Relaxed structures: F-43m AlAs(110) on C2/m Al2O3(100)

3 cells of AlAs(110) on 4 of Al2O3(100), with [001] along [001]; the film is strained by −1.0% and −3.4% in the plane and +1.2% along its normal. The learned potential PET-MAD placed the film on the substrate, for up to three pairs of terminations. DFT then relaxed up to 6 Å on each side of the interface, with the rest of the substrate held and the rest of the film rigid, and the same atoms of each slab alone.

The interface (91 Al, 27 As and 96 O atoms), relaxed in r2SCAN+rVV10:
214
Lattice="0 5.6097 0 -11.6114 0 0 0 0 53.76" pbc="T T F"
O -10.16 1.139 6.971
O -7.257 1.139 6.971
O -4.354 1.139 6.971
O -1.451 1.139 6.971
O -10.161 4.311 6.996
O -7.258 4.311 6.996
O -4.355 4.311 6.996
O -1.452 4.311 6.996
Al -8.708 5.534 7.23
Al -5.805 5.534 7.23
Al -2.902 5.534 7.23
Al 0 5.534 7.23
Al -10.159 2.719 7.81
Al -7.256 2.719 7.81
Al -4.354 2.719 7.81
Al -1.451 2.719 7.81
O -8.708 2.703 8.825
O -5.805 2.703 8.825
O -2.902 2.703 8.825
O 0.001 2.703 8.825
O -8.708 5.559 9.049
O -5.805 5.559 9.049
O -2.902 5.559 9.049
O 0.001 5.559 9.049
Al -10.159 5.522 10.015
Al -7.256 5.522 10.015
Al -4.354 5.522 10.015
Al -1.451 5.522 10.015
Al -8.708 2.798 10.707
Al -5.805 2.798 10.707
Al -2.902 2.798 10.707
Al 0.001 2.798 10.707
O -10.159 3.965 10.799
O -7.256 3.965 10.799
O -4.354 3.965 10.799
O -1.451 3.965 10.799
O -10.159 1.454 10.905
O -7.256 1.454 10.905
O -4.353 1.454 10.905
O -1.451 1.454 10.905
O -8.709 2.636 12.652
O -5.806 2.636 12.652
O -2.903 2.636 12.652
O 0 2.636 12.652
O -8.709 0.106 12.781
O -5.806 0.106 12.781
O -2.903 0.106 12.781
O 0 0.106 12.781
Al -10.16 1.284 12.822
Al -7.257 1.284 12.822
Al -4.354 1.284 12.822
Al -1.451 1.284 12.822
Al -8.709 4.162 13.591
Al -5.806 4.162 13.591
Al -2.903 4.162 13.591
Al 0 4.162 13.591
O -10.16 4.113 14.572
O -7.257 4.113 14.572
O -4.354 4.113 14.572
O -1.451 4.113 14.572
O -10.16 1.406 14.681
O -7.257 1.406 14.681
O -4.354 1.406 14.681
O -1.451 1.406 14.681
Al -8.709 1.357 15.663
Al -5.806 1.357 15.663
Al -2.903 1.357 15.663
Al 0 1.357 15.663
Al -10.16 4.235 16.431
Al -7.257 4.235 16.431
Al -4.354 4.235 16.431
Al -1.451 4.235 16.431
O -8.709 5.413 16.473
O -5.806 5.413 16.473
O -2.903 5.413 16.473
O 0 5.413 16.473
O -8.709 2.883 16.601
O -5.806 2.883 16.601
O -2.903 2.883 16.601
O 0 2.883 16.601
O -10.16 4.061 18.354
O -7.257 4.061 18.354
O -4.354 4.061 18.354
O -1.451 4.061 18.354
O -10.16 1.531 18.482
O -7.257 1.531 18.482
O -4.354 1.531 18.482
O -1.451 1.531 18.482
Al -8.709 2.709 18.524
Al -5.806 2.709 18.524
Al -2.903 2.709 18.524
Al 0 2.709 18.524
Al -10.16 5.587 19.292
Al -7.257 5.587 19.292
Al -4.354 5.587 19.292
Al -1.451 5.587 19.292
O -8.709 5.538 20.274
O -5.806 5.538 20.274
O -2.903 5.538 20.274
O 0 5.538 20.274
O -8.709 2.831 20.383
O -5.806 2.831 20.383
O -2.903 2.831 20.383
O 0 2.831 20.383
Al -10.16 2.782 21.365
Al -7.257 2.782 21.365
Al -4.354 2.782 21.365
Al -1.451 2.782 21.365
Al -8.709 0.05 22.133
Al -5.806 0.05 22.133
Al -2.903 0.05 22.133
Al 0 0.05 22.133
O -10.16 1.228 22.175
O -7.257 1.228 22.175
O -4.354 1.228 22.175
O -1.451 1.228 22.175
O -10.16 4.308 22.303
O -7.257 4.308 22.303
O -4.354 4.308 22.303
O -1.451 4.308 22.303
O -8.679 5.48 24.033
O -0.029 5.48 24.033
O -8.673 2.963 24.139
O -0.036 2.963 24.139
O -5.774 5.493 24.094
O -2.935 5.493 24.094
Al -10.16 4.116 24.189
Al -7.241 4.136 24.233
Al -1.468 4.136 24.233
O -5.768 2.952 24.258
O -2.941 2.952 24.258
Al -4.354 4.15 24.283
Al -8.671 1.407 24.93
Al -0.038 1.407 24.93
Al -5.779 1.395 25.074
Al -2.93 1.395 25.074
O -10.16 1.4 25.81
O -7.256 1.344 25.983
O -1.453 1.344 25.983
O -10.16 4.272 25.99
O -4.354 1.308 26.149
O -7.237 4.266 26.087
O -1.472 4.265 26.087
O -4.354 4.261 26.271
Al -11.583 4.269 27.004
Al -8.737 4.27 27.004
Al -5.872 4.182 27.176
Al -2.836 4.181 27.176
Al -10.16 1.471 27.611
O -11.511 0.2 27.839
O -8.808 0.201 27.839
Al -7.42 1.449 27.845
Al -1.288 1.448 27.844
O -11.543 2.706 27.783
O -8.778 2.706 27.784
O -5.91 2.587 27.939
O -2.799 2.585 27.938
Al -4.355 1.647 28.013
O -6.093 5.521 28.357
O -2.613 5.519 28.358
Al -6.245 5.581 30.262
Al -2.461 5.58 30.261
As -8.167 1.369 30.454
As -4.353 1.361 30.475
As -0.539 1.37 30.454
Al -10.159 0.168 30.867
As -6.263 4.147 32.301
As -2.444 4.147 32.301
Al -8.137 2.669 32.459
Al -4.353 2.704 32.455
Al -0.57 2.668 32.459
As -10.159 4.016 32.477
As -4.353 1.308 34.447
Al -6.28 5.462 34.393
Al -2.426 5.462 34.393
As -8.212 1.298 34.465
As -0.494 1.298 34.465
Al -10.159 5.477 34.452
Al -8.224 2.673 36.462
Al -4.353 2.673 36.462
Al -0.483 2.673 36.462
As -10.159 4.115 36.462
As -6.289 4.115 36.462
As -2.418 4.115 36.462
As -8.224 1.31 38.489
As -4.353 1.31 38.489
As -0.483 1.31 38.489
Al -10.159 5.478 38.489
Al -6.289 5.478 38.489
Al -2.418 5.478 38.489
Al -8.224 2.673 40.517
Al -4.353 2.673 40.517
Al -0.483 2.673 40.517
As -10.159 4.115 40.516
As -6.289 4.115 40.516
As -2.418 4.115 40.516
Al -10.158 5.497 42.516
Al -6.287 5.497 42.516
Al -2.417 5.497 42.516
As -8.223 1.341 42.565
As -4.353 1.341 42.565
As -0.482 1.341 42.565
As -10.16 4.112 44.533
As -6.289 4.112 44.533
As -2.419 4.112 44.533
Al -8.224 2.657 44.669
Al -4.353 2.657 44.669
Al -0.483 2.657 44.669
Al -10.162 0.314 46.121
Al -6.292 0.314 46.121
Al -2.421 0.314 46.121
As -8.227 1.503 46.831
As -4.357 1.503 46.831
As -0.486 1.503 46.831

The strained slab of F-43m AlAs(110) alone (27 Al and 27 As atoms), relaxed in r2SCAN+rVV10:
54
Lattice="0 5.6097 0 -11.6114 0 0 0 0 30.24" pbc="T T F"
As -8.228 1.488 6.767
As -4.357 1.487 6.768
As -0.486 1.488 6.767
Al -10.162 0.289 7.474
Al -6.293 0.289 7.475
Al -2.421 0.289 7.475
Al -8.226 2.643 8.938
Al -4.356 2.643 8.938
Al -0.485 2.643 8.938
As -10.162 4.096 9.067
As -6.291 4.096 9.067
As -2.421 4.096 9.067
As -8.226 1.328 11.037
As -4.356 1.327 11.038
As -0.485 1.328 11.037
Al -10.161 5.482 11.089
Al -6.291 5.482 11.09
Al -2.42 5.482 11.09
Al -8.227 2.662 13.092
Al -4.356 2.662 13.092
Al -0.486 2.662 13.092
As -10.162 4.104 13.091
As -6.292 4.104 13.091
As -2.421 4.104 13.091
As -8.227 1.299 15.119
As -4.356 1.299 15.119
As -0.486 1.299 15.119
Al -10.162 5.466 15.119
Al -6.292 5.466 15.119
Al -2.421 5.466 15.119
Al -8.227 2.662 17.146
Al -4.356 2.662 17.146
Al -0.486 2.662 17.146
As -10.162 4.104 17.146
As -6.292 4.104 17.146
As -2.421 4.104 17.146
Al -10.161 5.485 19.146
Al -6.291 5.485 19.146
Al -2.42 5.485 19.146
As -8.226 1.329 19.194
As -4.356 1.329 19.194
As -0.485 1.329 19.194
As -10.163 4.1 21.163
As -6.293 4.1 21.163
As -2.422 4.1 21.163
Al -8.227 2.646 21.299
Al -4.356 2.646 21.299
Al -0.486 2.646 21.299
Al -10.165 0.302 22.75
Al -6.295 0.302 22.75
Al -2.424 0.302 22.75
As -8.23 1.492 23.461
As -4.36 1.492 23.461
As -0.49 1.492 23.461
